Relaxed structures: Mg6TiO8

In Mg6TiO8, every Mg atom was replaced by Ni, Zn or Cd. Each began in the structure of Mg6TiO8, and the atoms and the lattice relaxed within its symmetry.

Mg6TiO8 (Fm-3m), relaxed in HSE06 (VASP):
{"group": "Fm-3m", "cell": {"a": 8.418}, "sites": [["Mg", "24d", 0, 0.25, 0.25], ["O", "8c", 0.25, 0.25, 0.25], ["O", "24e", 0, 0, 0.2312], ["Ti", "4a", 0, 0, 0]]}

Mg6TiO8 (Fm-3m), relaxed in PBEsol (VASP):
{"group": "Fm-3m", "cell": {"a": 8.428}, "sites": [["Mg", "24d", 0, 0.25, 0.25], ["O", "8c", 0.25, 0.25, 0.25], ["O", "24e", 0, 0, 0.232], ["Ti", "4a", 0, 0, 0]]}

Mg6TiO8 (Fm-3m), relaxed in TM (VASP):
{"group": "Fm-3m", "cell": {"a": 8.426}, "sites": [["Mg", "24d", 0, 0.25, 0.25], ["O", "8c", 0.25, 0.25, 0.25], ["O", "24e", 0, 0, 0.2337], ["Ti", "4a", 0, 0, 0]]}

Zn6TiO8 (Fm-3m), relaxed in TM (VASP):
{"group": "Fm-3m", "cell": {"a": 8.573}, "sites": [["O", "8c", 0.25, 0.25, 0.25], ["O", "24e", 0, 0, 0.2314], ["Ti", "4a", 0, 0, 0], ["Zn", "24d", 0, 0.25, 0.25]]}

Cd6TiO8 (Fm-3m), relaxed in PBEsol (VASP):
{"group": "Fm-3m", "cell": {"a": 9.303}, "sites": [["Cd", "24d", 0, 0.25, 0.25], ["O", "8c", 0.25, 0.25, 0.25], ["O", "24e", 0, 0, 0.2143], ["Ti", "4a", 0, 0, 0]]}

Cd6TiO8 (Fm-3m), relaxed in r2SCAN (VASP):
{"group": "Fm-3m", "cell": {"a": 9.336}, "sites": [["Cd", "24d", 0, 0.25, 0.25], ["O", "8c", 0.25, 0.25, 0.25], ["O", "24e", 0, 0, 0.2141], ["Ti", "4a", 0, 0, 0]]}

Cd6TiO8 (Fm-3m), relaxed in TM (VASP):
{"group": "Fm-3m", "cell": {"a": 9.339}, "sites": [["Cd", "24d", 0, 0.25, 0.25], ["O", "8c", 0.25, 0.25, 0.25], ["O", "24e", 0, 0, 0.2149], ["Ti", "4a", 0, 0, 0]]}
